Relaxed surfaces of GeZr2Te2 (P-3c1)

Miller indices refer to the conventional cell with roughly a = 10.4 Å, c = 20.9 Å. A slab's termination, or an adsorbate's site, needn't be the most stable one. Unless it was free, the lattice is the bulk crystal's, which may come from another functional.

A (0001) slab (14 Ge, 28 Te and 28 Zr atoms), relaxed in r2SCAN+D4:
70
Lattice="10.3194 0 0 -5.1597 8.9368 0 0 0 32.2038" pbc="T T F"
Te 5.896 0.852 7.505
Te -0.735 2.128 7.505
Te 2.949 3.405 7.505
Te 6.634 4.68 7.505
Te 0 5.958 7.505
Te 3.684 7.236 7.505
Te -2.949 8.51 7.505
Zr 8.108 0.427 9.326
Zr 1.476 1.702 9.326
Zr 5.16 2.979 9.33
Zr -1.473 4.254 9.327
Zr 2.213 5.534 9.327
Zr 5.896 6.808 9.326
Zr -0.739 8.086 9.327
Ge 0 0 10.899
Ge 3.684 1.278 10.902
Ge 7.371 2.552 10.902
Ge 0.741 3.831 10.9
Ge 4.424 5.107 10.902
Ge -2.212 6.379 10.9
Ge 1.471 7.663 10.9
Zr 5.89 0.853 12.477
Zr -0.732 2.133 12.469
Zr 2.953 3.409 12.477
Zr 6.636 4.675 12.477
Zr 0 5.958 12.468
Zr 3.678 7.237 12.469
Zr -2.947 8.504 12.469
Te 8.108 0.438 14.28
Te 1.485 1.696 14.28
Te 5.16 2.979 14.308
Te -1.466 4.257 14.3
Te 2.206 5.539 14.3
Te 5.886 6.803 14.28
Te -0.74 8.078 14.3
Te 4.419 0.859 17.904
Te 0.726 2.134 17.924
Te 7.366 3.398 17.904
Te 3.694 4.68 17.904
Te 0 5.958 17.896
Te -3.675 7.241 17.924
Te 2.949 8.499 17.924
Zr 2.213 0.433 19.735
Zr 8.838 1.7 19.735
Zr 5.16 2.979 19.736
Zr 1.476 4.262 19.727
Zr -2.207 5.527 19.727
Zr 4.428 6.804 19.735
Zr 0.731 8.084 19.727
Ge 0 0 21.305
Ge 6.631 1.274 21.303
Ge 2.947 2.558 21.303
Ge -0.736 3.83 21.302
Ge 5.901 5.105 21.303
Ge 2.211 6.385 21.302
Ge -1.475 7.659 21.302
Zr 4.42 0.851 22.877
Zr 0.736 2.129 22.878
Zr 7.372 3.403 22.877
Zr 3.686 4.683 22.877
Zr 0 5.958 22.873
Zr -3.684 7.235 22.878
Zr 2.948 8.51 22.878
Te 2.211 0.427 24.699
Te 8.844 1.701 24.699
Te 5.16 2.979 24.698
Te 1.474 4.257 24.699
Te -2.21 5.532 24.699
Te 4.424 6.808 24.699
Te 0.736 8.085 24.699
